Relaxed point defects in Ba3Pt7Ag8 (P-62m)

Each is one defect in a periodic cell, named by the atoms that it adds and removes. Nearby atoms may have rearranged, and its site needn't be the most stable one. Unless it was free, the lattice is the bulk crystal's, which may come from another functional.

One Pt vacancy (Ag24Ba9Pt20), relaxed in r2SCAN:
53
Lattice="-9.7758 0 0 4.8879 -8.4661 0 0 0 13.5015" pbc="T T T"
Ba -3.263 -5.651 0
Ag 0 -5.644 0
Ag 3.232 -5.598 0
Ag -1.656 -2.868 0
Ag -4.888 -2.822 0
Ba 1.625 -2.815 0
Ag -6.464 0 0
Ba -3.25 0 0
Pt -0.739 -7.078 2.242
Ag 4.066 -7.042 2.248
Pt 1.611 -5.567 2.242
Pt -0.873 -4.287 2.242
Pt -5.761 -4.179 2.242
Pt -3.276 -2.899 2.242
Pt -5.627 -1.388 2.242
Ag -0.822 -1.424 2.248
Ag -8.131 0 2.248
Ba -3.253 -5.634 4.504
Ag 0 -5.644 4.496
Ag 3.231 -5.596 4.501
Ag -1.657 -2.87 4.501
Ag -4.888 -2.822 4.496
Ba 1.635 -2.832 4.504
Ag -6.462 0 4.501
Ba -3.27 0 4.504
Pt 0 0 4.484
Pt -0.728 -7.079 6.751
Ag 4.061 -7.033 6.751
Pt 1.606 -5.557 6.751
Pt -0.879 -4.297 6.751
Pt -5.767 -4.169 6.751
Pt -3.282 -2.909 6.751
Pt -5.615 -1.387 6.751
Ag -0.827 -1.433 6.751
Ag -8.121 0 6.751
Ba -3.253 -5.634 8.997
Ag 0 -5.644 9.006
Ag 3.231 -5.596 9.001
Ag -1.657 -2.87 9.001
Ag -4.888 -2.822 9.006
Ba 1.635 -2.832 8.997
Ag -6.462 0 9.001
Ba -3.27 0 8.997
Pt 0 0 9.018
Pt -0.739 -7.078 11.26
Ag 4.066 -7.042 11.254
Pt 1.611 -5.567 11.26
Pt -0.873 -4.287 11.26
Pt -5.761 -4.179 11.26
Pt -3.276 -2.899 11.26
Pt -5.627 -1.388 11.26
Ag -0.822 -1.424 11.254
Ag -8.131 0 11.254
